Relaxed surfaces of Fe3B4 (Immm)

Miller indices refer to the conventional cell with roughly a = 2.9 Å, b = 12.7 Å, c = 3.0 Å. A slab's termination, or an adsorbate's site, needn't be the most stable one. Unless it was free, the lattice is the bulk crystal's, which may come from another functional.

A (010) slab (8 B and 6 Fe atoms), relaxed in r2SCAN:
14
Lattice="2.9087 0 0 0 2.94 0 0 0 25.133" pbc="T T F"
Fe 1.454 1.47 7.119
B 0 0 7.499
B 0 1.47 8.529
Fe 1.454 0 9.414
B 0 1.47 10.256
B 0 0 11.257
Fe 1.454 1.47 11.732
Fe 0 0 13.4
B 1.454 1.47 13.876
B 1.454 0 14.876
Fe 0 1.47 15.72
B 1.454 0 16.604
B 1.454 1.47 17.634
Fe 0 0 18.014

A (010) slab with H added as an adsorbate (40 B, 30 Fe and 1 H atoms, net moment 0.4 μB), relaxed in r2SCAN with the first 35 atoms held:
71
Lattice="-5.8175 2.94 0 -2.9087 -5.8801 0 0 0 25.133" pbc="T T F"
Fe -4.363 -4.41 5.869
Fe -7.272 -1.47 5.869
Fe -4.363 -1.47 5.869
Fe -1.454 -1.47 5.869
Fe -4.363 1.47 5.869
B -5.817 -2.94 6.249
B -2.909 -2.94 6.249
B -5.817 0 6.249
B -2.909 0 6.249
B 0 0 6.249
B -2.909 -4.41 7.279
B -5.817 -1.47 7.279
B -2.909 -1.47 7.279
B -5.817 1.47 7.279
B -2.909 1.47 7.279
Fe -7.272 -2.94 8.164
Fe -4.363 -2.94 8.164
Fe -1.454 -2.94 8.164
Fe -4.363 0 8.164
Fe -1.454 0 8.164
B -2.909 -4.41 9.006
B -5.817 -1.47 9.006
B -2.909 -1.47 9.006
B -5.817 1.47 9.006
B -2.909 1.47 9.006
B -5.817 -2.94 10.007
B -2.909 -2.94 10.007
B -5.817 0 10.007
B -2.909 0 10.007
B 0 0 10.007
Fe -4.363 -4.41 10.482
Fe -7.272 -1.47 10.482
Fe -4.363 -1.47 10.482
Fe -1.454 -1.47 10.482
Fe -4.363 1.47 10.482
Fe -5.819 -2.941 12.15
Fe -2.905 -2.942 12.151
Fe -5.822 0 12.152
Fe -2.906 0.002 12.151
Fe -0.001 0.001 12.153
B -4.361 -4.413 12.625
B -7.272 -1.467 12.627
B -4.362 -1.472 12.618
B -1.456 -1.47 12.627
B -4.365 1.471 12.622
B -7.272 -2.938 13.622
B -4.362 -2.94 13.619
B -1.455 -2.936 13.639
B -4.366 -0.003 13.616
B -1.451 -0.003 13.636
Fe -5.814 -4.409 14.47
Fe -2.906 -4.41 14.477
Fe -5.816 -1.469 14.474
Fe -2.927 -1.471 14.455
Fe -5.811 1.469 14.47
B -7.271 -2.928 15.347
B -4.367 -2.945 15.343
B -4.371 -0.006 15.34
B -7.252 0.016 15.37
B -1.434 -0.018 15.366
B -4.325 1.473 16.312
B -4.364 -4.417 16.369
B -7.263 -1.468 16.377
B -4.363 -1.469 16.376
B -1.44 -1.471 16.421
Fe -2.917 -2.945 16.75
Fe -2.913 -0.002 16.739
Fe -8.697 -2.94 16.787
Fe -5.809 -2.942 16.757
Fe -5.789 0.006 16.786
H -6.48 1.471 17.588

A (010) slab with H added as an adsorbate (40 B, 30 Fe and 1 H atoms, net moment 0.6 μB), relaxed in r2SCAN with the first 35 atoms held:
71
Lattice="-5.8175 2.94 0 -2.9087 -5.8801 0 0 0 25.133" pbc="T T F"
Fe -4.363 -4.41 5.869
Fe -7.272 -1.47 5.869
Fe -4.363 -1.47 5.869
Fe -1.454 -1.47 5.869
Fe -4.363 1.47 5.869
B -5.817 -2.94 6.249
B -2.909 -2.94 6.249
B -5.817 0 6.249
B -2.909 0 6.249
B 0 0 6.249
B -2.909 -4.41 7.279
B -5.817 -1.47 7.279
B -2.909 -1.47 7.279
B -5.817 1.47 7.279
B -2.909 1.47 7.279
Fe -7.272 -2.94 8.164
Fe -4.363 -2.94 8.164
Fe -1.454 -2.94 8.164
Fe -4.363 0 8.164
Fe -1.454 0 8.164
B -2.909 -4.41 9.006
B -5.817 -1.47 9.006
B -2.909 -1.47 9.006
B -5.817 1.47 9.006
B -2.909 1.47 9.006
B -5.817 -2.94 10.007
B -2.909 -2.94 10.007
B -5.817 0 10.007
B -2.909 0 10.007
B 0 0 10.007
Fe -4.363 -4.41 10.482
Fe -7.272 -1.47 10.482
Fe -4.363 -1.47 10.482
Fe -1.454 -1.47 10.482
Fe -4.363 1.47 10.482
Fe -2.907 -5.877 12.15
Fe -5.819 -2.939 12.152
Fe -2.907 -2.941 12.152
Fe -5.819 -0.003 12.15
Fe -2.909 0 12.151
B -4.363 -4.408 12.62
B -7.272 -1.47 12.622
B -4.363 -1.472 12.62
B -1.453 -1.47 12.626
B -4.364 1.47 12.626
B -7.273 -2.937 13.628
B -4.363 -2.94 13.626
B -7.271 -0.003 13.628
B -4.367 -0.005 13.623
B -1.451 0.005 13.623
Fe -5.81 -4.408 14.463
Fe -2.907 -4.411 14.479
Fe -5.819 -1.469 14.479
Fe -2.916 -1.472 14.463
Fe -5.817 1.47 14.451
B -7.285 -2.928 15.359
B -4.363 -2.94 15.355
B -7.259 -0.012 15.359
B -4.386 -0.005 15.35
B -1.431 0.005 15.35
B -1.487 -1.47 16.304
B -4.331 1.47 16.304
B -4.344 -4.424 16.381
B -7.272 -1.47 16.393
B -4.382 -1.456 16.381
Fe -2.909 0 16.739
Fe -5.811 -2.95 16.763
Fe -2.915 -2.93 16.763
Fe -5.821 0.075 16.809
Fe -5.814 2.865 16.809
H -5.817 1.47 17.831

A (010) slab (40 B and 30 Fe atoms), relaxed in r2SCAN with the first 35 atoms held:
70
Lattice="-5.8175 2.94 0 -2.9087 -5.8801 0 0 0 25.133" pbc="T T F"
Fe -4.363 -4.41 5.869
Fe -7.272 -1.47 5.869
Fe -4.363 -1.47 5.869
Fe -1.454 -1.47 5.869
Fe -4.363 1.47 5.869
B -5.817 -2.94 6.249
B -2.909 -2.94 6.249
B -5.817 0 6.249
B -2.909 0 6.249
B 0 0 6.249
B -2.909 -4.41 7.279
B -5.817 -1.47 7.279
B -2.909 -1.47 7.279
B -5.817 1.47 7.279
B -2.909 1.47 7.279
Fe -7.272 -2.94 8.164
Fe -4.363 -2.94 8.164
Fe -1.454 -2.94 8.164
Fe -4.363 0 8.164
Fe -1.454 0 8.164
B -2.909 -4.41 9.006
B -5.817 -1.47 9.006
B -2.909 -1.47 9.006
B -5.817 1.47 9.006
B -2.909 1.47 9.006
B -5.817 -2.94 10.007
B -2.909 -2.94 10.007
B -5.817 0 10.007
B -2.909 0 10.007
B 0 0 10.007
Fe -4.363 -4.41 10.482
Fe -7.272 -1.47 10.482
Fe -4.363 -1.47 10.482
Fe -1.454 -1.47 10.482
Fe -4.363 1.47 10.482
Fe -5.818 -2.94 12.151
Fe -2.909 -2.941 12.151
Fe -5.819 0 12.151
Fe -2.909 0.001 12.151
Fe -0.001 0 12.151
B -4.364 -4.41 12.626
B -7.272 -1.47 12.627
B -4.364 -1.47 12.626
B -1.455 -1.47 12.627
B -4.364 1.47 12.627
B -7.273 -2.94 13.628
B -4.364 -2.94 13.628
B -1.455 -2.94 13.628
B -4.364 0 13.627
B -1.455 0 13.628
Fe -2.91 -4.41 14.469
Fe -5.821 -1.47 14.469
Fe -2.907 -1.47 14.469
Fe -5.822 1.47 14.47
Fe -2.909 1.47 14.468
B -7.274 -2.939 15.357
B -4.364 -2.941 15.355
B -1.456 -2.939 15.355
B -4.366 -0.001 15.355
B -1.456 0 15.355
B -4.365 -4.41 16.385
B -7.274 -1.469 16.384
B -4.365 -1.47 16.385
B -1.455 -1.47 16.385
B -4.365 1.47 16.381
Fe -5.818 -2.939 16.765
Fe -2.91 -2.939 16.764
Fe -5.82 0 16.765
Fe -2.909 -0.002 16.764
Fe -0.003 0 16.765
